Relaxed structures from a DFT study of interstitial H near the interface of Al2O3 on GaN(0001)

They can include metastable forms and reference structures, such as a clean host or a free molecule. Learned potentials proposed many of the starting structures, and made any amorphous part.

A periodic cell (Al52Ga75H5N75O79, net moment 1 μB), relaxed in r2SCAN:
286
Lattice="11.4785 0 0 -0.4415 11.47 0 -0.3313 -0.3754 23.6772" pbc="T T T"
N 7.86 5.498 0.024
N 0.792 10.092 0.024
N 8.739 2.46 0.099
N 2.526 4.007 0.069
N 10.953 4.787 0.111
N 6.964 8.557 0.138
N 6.542 0.178 0.22
N 0.337 1.69 0.171
N 4.751 6.267 0.154
N 1.686 7.065 0.236
N 3.91 9.369 0.179
N 10.044 7.837 0.279
N 9.153 10.893 0.272
Ga 5.161 1.486 0.665
Ga 2.158 2.194 0.686
Ga 7.356 3.74 0.666
Ga 4.316 4.469 0.731
Ga 2.546 10.632 0.725
Ga 8.301 0.736 0.843
Ga 10.475 3.008 0.753
Ga 1.224 5.245 0.784
Ga 9.574 6.006 0.784
Ga 6.559 6.754 0.758
Ga 3.484 7.576 0.801
Ga 0.342 8.361 0.816
Ga 5.675 9.834 0.813
Ga 10.964 11.343 0.782
Ga 8.683 9.089 0.872
N 5.188 1.445 2.655
N 2.112 2.199 2.654
N 10.502 2.97 2.702
N 7.399 3.732 2.665
N 4.315 4.489 2.688
N 1.229 5.264 2.726
N 9.608 6.018 2.728
N 6.539 6.793 2.714
N 3.443 7.567 2.738
N 5.657 9.862 2.746
N 2.543 10.631 2.684
N 10.951 11.383 2.723
N 8.29 0.697 2.769
N 0.354 8.337 2.751
N 8.721 9.099 2.792
Ga 3.435 0.94 3.332
Ga 0.355 1.702 3.348
Ga 5.644 3.217 3.324
Ga 2.558 3.972 3.328
Ga 4.773 6.269 3.327
Ga 3.875 9.371 3.34
Ga 6.511 0.19 3.361
Ga 8.729 2.488 3.363
Ga 10.934 4.75 3.355
Ga 7.842 5.502 3.352
Ga 1.675 7.048 3.364
Ga 10.05 7.805 3.361
Ga 6.958 8.573 3.397
Ga 0.799 10.126 3.372
Ga 9.181 10.888 3.391
N 6.523 0.185 5.311
N 3.428 0.937 5.294
N 0.35 1.698 5.309
N 8.742 2.47 5.32
N 5.648 3.225 5.286
N 2.558 3.97 5.279
N 10.926 4.745 5.302
N 7.853 5.518 5.306
N 4.778 6.279 5.273
N 1.668 7.045 5.316
N 10.046 7.805 5.304
N 6.967 8.59 5.342
N 3.875 9.378 5.285
N 0.79 10.127 5.31
N 9.188 10.882 5.34
Ga 5.19 1.45 5.942
Ga 7.41 3.74 5.947
Ga 4.319 4.502 5.913
Ga 1.22 5.227 5.899
Ga 6.535 6.795 5.946
Ga 3.469 7.578 5.866
Ga 0.323 8.346 5.907
Ga -0.084 -0.08 5.987
Ga 8.292 0.683 5.959
Ga 2.109 2.201 5.965
Ga 10.509 2.965 5.971
Ga 9.615 6.027 5.957
Ga 8.747 9.092 5.973
Ga 5.637 9.875 5.955
Ga 2.548 10.63 5.962
N 1.207 5.202 7.848
N 3.487 7.592 7.797
N 0.315 8.347 7.844
N -0.068 -0.095 7.946
N 8.295 0.672 7.914
N 5.177 1.456 7.891
N 2.103 2.2 7.93
N 10.518 2.955 7.935
N 7.416 3.745 7.899
N 4.313 4.521 7.863
N 9.619 6.028 7.914
N 6.548 6.814 7.893
N 8.77 9.089 7.927
N 5.635 9.888 7.906
N 2.536 10.623 7.917
Ga 1.684 7.042 8.255
Ga 8.739 2.456 8.536
Ga 5.633 3.242 8.499
Ga 2.567 3.988 8.529
Ga 4.767 6.313 8.483
Ga 6.982 8.62 8.514
Ga 3.865 9.354 8.532
Ga 6.512 0.209 8.555
Ga 3.425 0.929 8.575
Ga 0.351 1.672 8.618
Ga 10.921 4.754 8.567
Ga 7.852 5.534 8.554
Ga 10.088 7.794 8.592
Ga 0.793 10.067 8.607
Ga 9.198 10.881 8.575
H 1.684 7.149 10.084
N 5.626 3.27 10.429
N 4.779 6.347 10.416
N 6.484 0.268 10.508
N 3.399 0.928 10.534
N 8.739 2.464 10.475
N 2.594 3.991 10.503
N 7.826 5.542 10.521
N 6.994 8.674 10.451
N 3.861 9.379 10.483
N 9.217 10.894 10.527
N 0.343 1.644 10.619
N 10.893 4.754 10.553
N 10.096 7.768 10.564
N 0.8 10.012 10.585
Ga 7.391 3.729 11.046
Ga 10.472 2.934 11.141
Ga 4.375 4.578 11.068
Ga 1.219 5.178 11.103
Ga 6.527 6.878 11.08
N 1.721 7.045 11.146
Ga 8.773 9.119 11.105
Ga 5.644 9.939 11.063
Ga 8.281 0.681 11.175
Ga 5.137 1.539 11.174
Ga 2.122 2.212 11.196
Ga 3.565 7.628 11.199
Ga 2.539 10.616 11.207
Ga 9.546 6.027 11.282
Ga -0.51 11.283 11.294
Ga 0.286 8.309 11.433
H 8.316 0.631 12.709
O 6.629 7.384 12.849
O 4.748 1.988 12.944
O 7.305 3.377 12.871
O 4.773 4.808 12.912
O 1.055 4.952 12.912
O 9.083 8.982 12.938
O 5.371 10.002 12.885
O 1.824 2.405 13.041
O 3.977 7.545 12.967
O 10.374 2.976 13.085
O 9.062 6.128 13.148
O -0.232 10.694 13.089
O 2.574 10.827 13.098
O 0.157 7.864 13.308
Al 5.598 3.338 13.743
Al 8.179 7.674 13.686
Al 0.492 3.511 13.818
Al 5.361 8.391 13.84
Al 8.708 2.901 13.889
Al 4.182 10.867 13.941
Al 4.05 6.078 13.956
Al 0.816 6.348 13.972
Al 10.563 9.223 14.125
Al 1.136 11.168 14.31
Al 2.871 2.405 14.498
O 8.632 1.331 14.758
O 2.429 6.212 14.76
O -0.313 5.236 14.88
Al 9.337 5.727 14.939
O 6.976 8.616 14.878
O 5.51 0.49 14.999
O 4.117 3.628 14.992
O 4.293 9.421 14.994
O 0.389 0.818 15.139
O 5.103 6.832 15.118
O 9.602 7.63 15.135
O 3.022 0.758 15.228
O 6.637 2.985 15.225
O 8.962 4.008 15.193
O 9.435 10.258 15.244
O 0.709 9.681 15.268
Al 10.128 0.518 15.373
O 1.382 3.138 15.363
Al 7.002 1.179 15.59
O 7.537 5.938 15.684
Al 7.955 9.643 15.969
Al 6.51 7.313 16.163
Al 7.452 4.217 16.301
Al 4.479 0.849 16.498
Al 2.423 6.508 16.509
Al 0.631 1.981 16.63
O 7.229 11.096 16.56
Al 4.336 3.977 16.725
Al -0.16 5.085 16.667
Al 4.077 9.165 16.678
O 10.327 1.447 16.846
O 2.589 8.232 16.846
O 0.749 6.519 16.916
Al 0.976 9.114 16.905
O 9.725 5.832 16.995
Al 9.606 7.616 17.046
O 7.958 8.283 17.12
O 6.132 1.448 17.205
O 3.804 2.381 17.277
O 5.914 4.525 17.377
O 3.222 5.226 17.419
O 5.33 8.067 17.372
O 10.764 8.903 17.447
O -0.001 3.56 17.512
O 3.968 10.765 17.463
O 8.497 3.82 17.783
Al 9.552 2.46 18.03
Al 7.13 0.378 18.079
O 1.503 1.391 18.113
O 1.557 9.862 18.486
Al 9.054 5.36 18.709
O 8.484 1.19 18.756
Al 3.301 2.328 18.97
O 9.693 7.237 19.027
Al 5.066 7.682 19.08
Al 10.262 9.304 19.131
Al 1.525 -0.015 19.21
Al 5.886 4.64 19.204
O 2.132 3.68 19.35
O 5.897 10.801 19.252
O -0.635 11.022 19.315
Al 0.307 3.468 19.385
Al 2.921 5.326 19.372
O 4.642 6.014 19.428
O 3.743 8.82 19.43
O 8.674 10.131 19.351
Al 4.083 10.662 19.361
O 10.556 2.2 19.503
O 10.706 4.965 19.453
O 1.671 6.648 19.466
O 3.39 0.613 19.6
Al 9.854 0.502 19.675
O 4.804 3.271 19.669
O 7.528 5.215 19.707
Al 1.942 8.452 19.656
Al -0.195 6.673 19.822
O 6.501 8.096 19.939
Al 7.106 9.693 19.86
O 0.116 8.509 20.086
O 1.577 -0.273 21.137
O 6.729 2.086 21.33
O 0.532 3.621 21.306
O 3.038 5.14 21.299
O 3.977 10.63 21.321
O 9.318 0.634 21.407
O 3.402 2.291 21.547
O 5.801 4.771 21.522
O 2.039 8.657 21.474
Al 5.237 2.939 21.551
O 8.959 3.859 21.57
Al 7.598 5.133 21.648
O 10.786 6.321 21.559
O 7.233 9.766 21.63
Al 3.163 0.464 21.671
O 8.02 6.922 21.721
O 4.827 7.646 21.733
O 10.017 9.268 21.727
Al 0.473 9.597 21.759
Al 8.343 2.135 21.888
Al 2.231 3.645 21.858
Al 10.605 4.52 21.907
Al 6.631 8.073 21.881
Al 4.475 5.899 21.97
Al 3.667 9.01 22.003
Al 9.626 7.53 22.132
Al 8.757 10.483 22.133
H -0.015 1.294 22.827
H 6.247 -0.224 22.876
H 1.351 6.717 22.893
N 3.095 0.515 23.64
N 5.263 2.865 23.636

A periodic cell (Al52Ga75H5N75O79, charge -1), relaxed in r2SCAN:
286
Lattice="11.4785 0 0 -0.4415 11.47 0 -0.3313 -0.3754 23.6772" pbc="T T T"
N 7.867 5.498 0.032
N 0.795 10.091 0.024
N 8.745 2.458 0.101
N 2.531 4.006 0.074
N 10.959 4.787 0.108
N 6.967 8.554 0.14
N 6.543 0.174 0.219
N 0.34 1.689 0.177
N 4.753 6.265 0.157
N 1.689 7.063 0.238
N 3.91 9.367 0.178
N 10.049 7.833 0.28
N 9.156 10.888 0.273
Ga 5.164 1.485 0.667
Ga 2.162 2.195 0.694
Ga 7.361 3.739 0.67
Ga 4.317 4.471 0.746
Ga 2.548 10.629 0.733
Ga 8.304 0.734 0.842
Ga 10.48 3.012 0.759
Ga 1.227 5.244 0.792
Ga 9.583 6.004 0.795
Ga 6.56 6.75 0.765
Ga 3.487 7.574 0.807
Ga 0.347 8.359 0.821
Ga 5.675 9.83 0.817
Ga 10.968 11.339 0.786
Ga 8.688 9.082 0.876
N 5.191 1.447 2.651
N 2.118 2.205 2.658
N 10.506 2.977 2.707
N 7.401 3.733 2.666
N 4.314 4.492 2.703
N 1.232 5.265 2.731
N 9.617 6.018 2.74
N 6.537 6.79 2.721
N 3.444 7.564 2.74
N 5.657 9.858 2.75
N 2.546 10.626 2.693
N 10.957 11.38 2.725
N 8.292 0.697 2.765
N 0.36 8.334 2.752
N 8.728 9.093 2.794
Ga 3.438 0.941 3.333
Ga 0.359 1.704 3.349
Ga 5.646 3.218 3.332
Ga 6.512 0.19 3.362
Ga 8.732 2.489 3.365
Ga 2.555 3.978 3.354
Ga 10.946 4.753 3.381
Ga 7.847 5.503 3.359
Ga 4.77 6.275 3.352
Ga 1.679 7.046 3.383
Ga 10.064 7.806 3.382
Ga 6.964 8.57 3.401
Ga 3.876 9.36 3.36
Ga 0.801 10.116 3.39
Ga 9.182 10.886 3.389
N 6.521 0.187 5.306
N 3.432 0.942 5.284
N 0.354 1.704 5.299
N 8.745 2.474 5.316
N 5.65 3.227 5.288
N 2.549 3.982 5.306
N 10.944 4.754 5.329
N 7.857 5.521 5.308
N 4.768 6.29 5.298
N 1.671 7.041 5.322
N 10.069 7.81 5.323
N 6.977 8.588 5.338
N 3.877 9.358 5.302
N 0.789 10.112 5.325
N 9.184 10.882 5.329
Ga 4.321 4.503 5.929
Ga 3.44 7.568 5.94
Ga 11.391 -0.074 5.971
Ga 8.292 0.684 5.957
Ga 5.189 1.45 5.952
Ga 2.112 2.2 5.974
Ga 10.514 2.968 5.976
Ga 7.413 3.743 5.953
Ga 1.231 5.257 5.976
Ga 9.62 6.033 5.973
Ga 6.536 6.797 5.954
Ga 0.352 8.322 5.974
Ga 8.758 9.091 5.978
Ga 5.644 9.871 5.952
Ga 2.555 10.633 5.957
N -0.085 -0.072 7.907
N 8.295 0.676 7.904
N 5.176 1.453 7.894
N 2.106 2.193 7.929
N 10.52 2.959 7.93
N 7.419 3.749 7.897
N 4.318 4.516 7.868
N 1.222 5.246 7.931
N 9.62 6.039 7.919
N 6.546 6.816 7.892
N 3.436 7.574 7.874
N 0.363 8.318 7.909
N 8.786 9.09 7.923
N 5.651 9.883 7.889
N 2.549 10.632 7.889
Ga 8.739 2.458 8.537
Ga 5.638 3.238 8.508
Ga 2.576 3.973 8.545
Ga 4.767 6.312 8.504
Ga 6.996 8.618 8.516
Ga 3.873 9.364 8.524
Ga 6.515 0.204 8.551
Ga 3.424 0.915 8.609
Ga 0.354 1.675 8.623
Ga 10.911 4.755 8.574
Ga 7.854 5.54 8.564
Ga 1.684 7.048 8.552
Ga 10.107 7.803 8.624
Ga 0.791 10.107 8.562
Ga 9.2 10.886 8.57
N 5.637 3.259 10.43
N 4.771 6.341 10.42
N 7.021 8.665 10.445
N 3.894 9.378 10.439
N 6.495 0.252 10.495
N 8.736 2.462 10.472
N 2.606 3.955 10.506
N 10.874 4.747 10.545
N 7.833 5.55 10.522
N 1.706 6.973 10.488
N 0.764 10.106 10.464
N 9.207 10.901 10.514
N 3.399 0.885 10.558
N 0.345 1.662 10.619
N 10.157 7.787 10.576
Ga 7.397 3.736 11.049
Ga 1.226 5.205 10.988
Ga 5.649 9.917 11.034
Ga 10.471 2.942 11.127
Ga 4.378 4.572 11.059
Ga 6.508 6.876 11.068
Ga 3.433 7.631 11.128
Ga 8.819 9.107 11.088
Ga 8.279 0.676 11.166
Ga 5.138 1.512 11.162
Ga 2.139 2.189 11.213
Ga 9.569 6.062 11.273
Ga 0.543 8.324 11.345
Ga 2.5 10.498 11.269
Ga -0.51 11.288 11.254
H 2.027 8.83 12.144
H 8.321 0.645 12.702
O 1.085 5.034 12.829
O 6.605 7.373 12.838
O 4.839 1.927 12.943
O 7.325 3.387 12.879
O 4.774 4.757 12.91
O 3.946 7.447 12.897
O 9.056 8.99 12.933
O 5.354 9.967 12.86
O 1.836 2.471 13.061
O 10.385 3.002 13.073
O 9.026 6.124 13.135
O -0.221 10.696 13.059
O 2.589 10.992 13.142
O 0.107 7.806 13.259
Al 5.611 3.311 13.728
Al 8.156 7.675 13.661
Al 0.491 3.594 13.778
Al 5.308 8.345 13.795
Al 8.729 2.898 13.874
Al 4.029 6.025 13.935
Al 0.813 6.365 13.95
Al 4.208 10.868 13.908
Al 10.572 9.212 14.043
Al 1.131 11.188 14.295
Al 2.808 2.444 14.565
O 8.624 1.332 14.756
O -0.318 5.221 14.826
O 2.414 6.189 14.763
Al 9.318 5.725 14.907
O 6.954 8.602 14.866
O 5.488 0.462 15.024
O 4.094 3.638 15.004
O 4.254 9.398 14.954
O 0.369 0.829 15.114
O 5.078 6.817 15.089
O 9.586 7.606 15.124
O 6.616 2.976 15.237
O 8.964 3.999 15.192
O 0.722 9.693 15.246
O 9.44 10.237 15.219
O 2.965 0.832 15.327
Al 10.114 0.497 15.357
O 1.315 3.188 15.38
Al 6.987 1.171 15.586
O 7.521 5.92 15.683
Al 7.955 9.624 15.942
Al 6.493 7.302 16.132
Al 7.454 4.204 16.3
Al 4.453 0.851 16.506
Al 2.408 6.483 16.508
O 7.236 11.082 16.546
Al 0.609 1.952 16.618
Al -0.173 5.019 16.617
Al 4.057 9.15 16.643
Al 4.349 3.979 16.732
O 2.56 8.216 16.842
O 10.316 1.388 16.856
O 0.75 6.421 16.938
Al 0.979 9.15 16.887
O 9.729 5.808 16.981
Al 9.607 7.595 17.015
O 7.96 8.273 17.108
O 6.126 1.429 17.21
O 3.82 2.397 17.312
O 5.313 8.055 17.35
O 5.924 4.522 17.39
O 3.243 5.231 17.43
O 10.779 8.876 17.431
O -0.073 3.515 17.519
O 3.956 10.744 17.451
O 8.496 3.799 17.785
Al 9.574 2.449 18.023
Al 7.139 0.361 18.067
O 1.48 1.386 18.108
O 1.557 9.869 18.482
Al 9.063 5.344 18.697
O 8.485 1.18 18.755
Al 3.327 2.34 19
O 9.698 7.222 19.015
Al 5.063 7.677 19.061
Al 10.261 9.283 19.111
Al 1.517 -0.012 19.206
Al 5.897 4.642 19.211
O 5.896 10.787 19.241
O 2.13 3.678 19.343
O 8.674 10.112 19.347
Al 4.079 10.652 19.343
O -0.639 11.003 19.312
Al 0.305 3.447 19.386
Al 2.922 5.325 19.367
O 4.648 6.012 19.44
O 3.739 8.81 19.428
O 10.554 2.179 19.52
O 10.704 4.945 19.472
O 1.675 6.645 19.472
O 3.391 0.612 19.594
Al 1.937 8.449 19.648
Al 9.85 0.486 19.671
O 4.82 3.275 19.693
O 7.54 5.208 19.711
Al -0.192 6.66 19.81
O 6.493 8.087 19.933
Al 7.104 9.68 19.853
O 0.114 8.502 20.078
O 1.574 -0.271 21.134
O 6.733 2.08 21.345
O 0.539 3.607 21.312
O 3.042 5.133 21.301
O 3.975 10.626 21.316
O 9.314 0.62 21.407
O 3.401 2.287 21.542
O 5.811 4.775 21.534
O 2.036 8.659 21.469
Al 5.246 2.941 21.565
O 8.963 3.854 21.577
O 10.793 6.32 21.557
O 7.233 9.757 21.625
Al 3.163 0.459 21.669
Al 7.607 5.132 21.651
O 8.024 6.921 21.721
O 4.827 7.645 21.74
O 10.021 9.261 21.732
Al 0.47 9.596 21.755
Al 8.351 2.129 21.891
Al 2.234 3.642 21.867
Al 10.611 4.518 21.899
Al 6.63 8.067 21.882
Al 4.478 5.897 21.971
Al 3.664 9.008 22.002
Al 9.633 7.524 22.133
Al 8.757 10.472 22.134
H -0.011 1.295 22.832
H 6.247 -0.229 22.875
H 1.353 6.713 22.895
N 3.096 0.513 23.641
N 5.264 2.867 23.642

A periodic cell (Al52Ga75H5N75O79, charge -1), relaxed in r2SCAN:
286
Lattice="11.4785 0 0 -0.4415 11.47 0 -0.3313 -0.3754 23.6772" pbc="T T T"
N 7.865 5.495 0.028
N 0.796 10.087 0.023
N 8.743 2.457 0.1
N 2.53 4.003 0.075
N 10.956 4.785 0.111
N 6.964 8.553 0.141
N 6.541 0.173 0.221
N 0.34 1.69 0.179
N 4.752 6.262 0.158
N 1.689 7.06 0.239
N 3.908 9.364 0.179
N 10.048 7.832 0.279
N 9.156 10.888 0.272
Ga 5.162 1.483 0.676
Ga 2.162 2.192 0.7
Ga 7.359 3.737 0.675
Ga 2.548 10.626 0.739
Ga 8.301 0.733 0.844
Ga 10.476 3.01 0.764
Ga 4.316 4.467 0.75
Ga 1.225 5.24 0.795
Ga 9.58 6.002 0.796
Ga 6.559 6.747 0.767
Ga 3.487 7.572 0.811
Ga 0.346 8.355 0.823
Ga 5.671 9.83 0.822
Ga 10.968 11.338 0.787
Ga 8.686 9.082 0.877
N 5.187 1.442 2.661
N 2.119 2.201 2.663
N 10.501 2.977 2.71
N 7.399 3.729 2.67
N 4.311 4.489 2.707
N 1.229 5.259 2.73
N 9.614 6.014 2.739
N 6.534 6.782 2.719
N 3.445 7.564 2.741
N 2.542 10.623 2.695
N 10.956 11.379 2.722
N 8.287 0.695 2.764
N 0.359 8.329 2.751
N 8.721 9.091 2.792
N 5.646 9.859 2.751
Ga 3.434 0.933 3.348
Ga 0.356 1.704 3.349
Ga 5.644 3.214 3.337
Ga 6.512 0.186 3.373
Ga 8.729 2.483 3.375
Ga 2.551 3.975 3.359
Ga 10.942 4.753 3.389
Ga 7.846 5.499 3.364
Ga 4.766 6.272 3.356
Ga 1.681 7.039 3.378
Ga 10.06 7.803 3.379
Ga 6.95 8.567 3.393
Ga 3.867 9.359 3.373
Ga 0.797 10.114 3.392
Ga 9.179 10.887 3.387
N 6.522 0.179 5.317
N 3.424 0.928 5.303
N 0.351 1.711 5.292
N 8.743 2.465 5.326
N 5.648 3.219 5.293
N 2.546 3.98 5.311
N 10.942 4.758 5.337
N 7.857 5.516 5.312
N 4.763 6.284 5.303
N 1.679 7.027 5.31
N 10.062 7.811 5.314
N 6.946 8.582 5.319
N 3.856 9.357 5.319
N 0.779 10.107 5.322
N 9.183 10.884 5.319
Ga 4.319 4.495 5.928
Ga 6.533 6.792 5.949
Ga 3.434 7.563 5.95
Ga 8.73 9.092 5.945
Ga 11.389 -0.07 5.97
Ga 8.299 0.67 5.986
Ga 5.187 1.44 5.956
Ga 2.106 2.198 5.973
Ga 10.511 2.97 5.981
Ga 7.414 3.736 5.959
Ga 1.229 5.258 5.986
Ga 9.618 6.044 5.988
Ga 0.357 8.309 5.957
Ga 5.626 9.867 5.962
Ga 2.525 10.621 5.999
N -0.069 -0.019 7.886
N 8.312 0.649 7.932
N 5.173 1.442 7.9
N 2.11 2.203 7.93
N 10.515 2.978 7.938
N 7.423 3.74 7.905
N 4.32 4.504 7.869
N 9.621 6.07 7.932
N 6.538 6.8 7.889
N 3.445 7.564 7.896
N 0.41 8.251 7.865
N 8.686 9.082 7.853
N 5.604 9.882 7.905
N 2.484 10.614 7.942
N 1.229 5.241 7.954
Ga 8.744 2.436 8.542
Ga 5.642 3.227 8.504
Ga 2.58 3.97 8.541
Ga 4.777 6.293 8.487
Ga 6.957 8.613 8.496
Ga 3.832 9.368 8.541
Ga 6.525 0.196 8.554
Ga 3.41 0.907 8.584
Ga 0.352 1.692 8.609
Ga 10.899 4.777 8.576
Ga 7.867 5.54 8.554
Ga 1.695 7.038 8.557
Ga 10.098 7.913 8.617
Ga 9.266 10.808 8.619
Ga 0.66 10.043 8.652
H 10.509 9.565 9.275
N 5.632 3.256 10.432
N 4.786 6.321 10.411
N 7.006 8.665 10.437
N 6.475 0.252 10.505
N 3.403 0.93 10.546
N 8.734 2.465 10.483
N 2.603 3.975 10.506
N 7.815 5.531 10.52
N 3.868 9.373 10.487
N 0.35 1.632 10.618
N 10.881 4.73 10.556
N 1.7 7.028 10.555
N 10.066 7.705 10.6
N 0.853 10.027 10.646
N 9.173 10.937 10.602
Ga 7.391 3.727 11.048
Ga 1.224 5.217 10.997
Ga 5.649 9.917 11.046
Ga 10.477 2.918 11.128
Ga 4.378 4.56 11.063
Ga 6.522 6.874 11.055
Ga 3.49 7.587 11.082
Ga 8.799 9.115 11.093
Ga 8.25 0.698 11.204
Ga 5.143 1.526 11.168
Ga 2.12 2.211 11.198
Ga 2.565 10.617 11.228
Ga 9.536 5.995 11.285
Ga 0.34 8.242 11.255
Ga -0.509 11.261 11.302
H 8.182 0.738 12.739
O 1.102 5.033 12.836
O 6.593 7.376 12.829
O 4.797 1.952 12.949
O 7.317 3.405 12.885
O 4.762 4.781 12.913
O 3.883 7.503 12.891
O 9.079 8.971 12.94
O 5.365 9.977 12.874
O 1.835 2.458 13.048
O 10.394 3 13.081
O -0.244 10.724 13.119
O 2.589 10.856 13.125
O 9.025 6.116 13.155
O 0.235 7.867 13.188
Al 5.608 3.325 13.737
Al 8.152 7.667 13.653
Al 0.506 3.591 13.782
Al 5.31 8.36 13.795
Al 8.728 2.899 13.878
Al 4.019 6.061 13.919
Al 0.834 6.381 13.935
Al 4.205 10.864 13.927
Al 10.58 9.213 14.066
Al 1.144 11.161 14.312
Al 2.843 2.422 14.528
O 8.654 1.335 14.774
O -0.295 5.238 14.828
O 2.421 6.202 14.768
Al 9.335 5.728 14.919
O 6.974 8.603 14.857
O 5.521 0.464 15.011
O 4.114 3.621 15.001
O 4.271 9.401 14.972
O 5.087 6.84 15.061
O 9.652 7.616 15.117
O 0.414 0.804 15.17
O 6.638 2.974 15.232
O 8.978 4.004 15.192
O 9.451 10.242 15.235
O 3.018 0.787 15.261
O 0.732 9.655 15.251
Al 10.148 0.499 15.37
O 1.35 3.169 15.366
Al 7.014 1.171 15.586
O 7.53 5.928 15.674
Al 7.964 9.63 15.943
Al 6.503 7.307 16.125
Al 7.462 4.208 16.295
Al 4.482 0.845 16.495
Al 2.415 6.487 16.515
Al 0.629 1.969 16.631
Al -0.16 5.044 16.624
O 7.24 11.079 16.553
Al 4.35 3.969 16.728
Al 4.072 9.151 16.659
O 10.334 1.411 16.86
O 0.751 6.46 16.936
O 2.581 8.215 16.854
Al 0.987 9.128 16.898
O 9.734 5.817 16.973
Al 9.628 7.605 17.017
O 7.976 8.268 17.092
O 6.14 1.434 17.205
O 3.819 2.379 17.291
O 5.328 8.047 17.348
O 5.926 4.519 17.38
O 3.24 5.221 17.422
O 10.783 8.892 17.442
O -0.034 3.536 17.512
O 3.97 10.749 17.453
O 8.503 3.809 17.781
Al 9.569 2.453 18.024
Al 7.144 0.363 18.071
O 1.505 1.397 18.124
O 1.565 9.866 18.485
Al 9.063 5.354 18.696
O 8.49 1.184 18.754
Al 3.305 2.326 18.976
O 9.702 7.225 19.011
Al 5.073 7.674 19.063
Al 10.267 9.292 19.121
Al 1.528 -0.015 19.214
Al 5.896 4.636 19.205
O 5.902 10.791 19.246
O 2.132 3.68 19.342
O 8.677 10.118 19.344
O -0.632 11.012 19.314
Al 0.309 3.46 19.386
Al 2.93 5.32 19.372
O 4.651 6.01 19.429
O 3.749 8.81 19.42
Al 4.087 10.653 19.351
O 10.56 2.19 19.512
O 10.708 4.954 19.457
O 1.682 6.643 19.469
O 3.398 0.607 19.598
Al 9.857 0.494 19.672
O 4.809 3.272 19.677
O 7.539 5.208 19.706
Al 1.947 8.447 19.651
Al -0.188 6.663 19.811
O 6.501 8.089 19.932
Al 7.11 9.683 19.857
O 0.121 8.501 20.079
O 1.581 -0.275 21.137
O 6.732 2.083 21.336
O 0.539 3.616 21.309
O 3.046 5.131 21.3
O 3.98 10.622 21.318
O 9.317 0.624 21.405
O 3.402 2.285 21.546
O 5.809 4.771 21.526
O 2.044 8.655 21.468
Al 5.241 2.938 21.559
O 8.964 3.854 21.572
O 10.79 6.317 21.554
O 7.238 9.757 21.627
Al 3.168 0.457 21.677
Al 7.606 5.129 21.651
O 8.023 6.92 21.719
O 4.83 7.641 21.735
O 10.022 9.261 21.724
Al 0.477 9.592 21.759
Al 8.348 2.131 21.892
Al 2.236 3.641 21.869
Al 10.61 4.517 21.907
Al 6.632 8.067 21.885
Al 4.479 5.894 21.976
Al 3.669 9.005 22.007
Al 9.632 7.524 22.133
Al 8.761 10.475 22.136
H -0.011 1.298 22.835
H 6.242 -0.229 22.877
H 1.355 6.709 22.896
N 3.097 0.51 23.644
N 5.263 2.864 23.643
